Relaxed point defects in NiP (Pbca)

Each is one defect in a periodic cell, named by the atoms that it adds and removes. Nearby atoms may have rearranged, and its site needn't be the most stable one. Unless it was free, the lattice is the bulk crystal's, which may come from another functional.

One interstitial H atom (HNi16P16), relaxed in r2SCAN with the lattice free:
33
Lattice="-0.0445 0.0755 12.0002 4.8105 0.1089 17.9822 0.0603 6.8493 -17.9568" pbc="T T T"
P 1.623 6.178 -5.572
P 1.644 4.31 -2.606
Ni 2.378 6.294 -1.801
Ni 0.018 3.137 -1.721
P 0.834 2.772 0.383
P 1.645 6.211 0.361
Ni 0.113 0.744 1.153
Ni 2.351 4.213 1.203
P 4.064 6.222 2.692
P 0.847 0.84 3.339
P 1.587 4.255 3.373
Ni 0.077 2.797 4.218
Ni 2.402 6.192 4.245
Ni 2.507 2.844 4.918
Ni 4.794 6.339 4.889
P 3.932 4.429 5.767
P 0.826 2.744 6.415
Ni 0.076 0.726 7.154
Ni 2.312 4.243 7.225
Ni 2.546 0.775 7.82
Ni 4.746 4.237 7.895
P 3.232 2.756 8.741
P 3.964 6.208 8.703
P 0.898 0.512 9.232
H 0.673 1.779 9.928
Ni 2.491 2.908 10.912
Ni 4.766 6.291 10.917
P 3.229 0.88 11.67
P 4.012 4.327 11.733
Ni 2.503 0.835 13.873
Ni 4.755 4.286 13.898
P 3.226 2.844 14.718
P 3.257 0.907 17.649
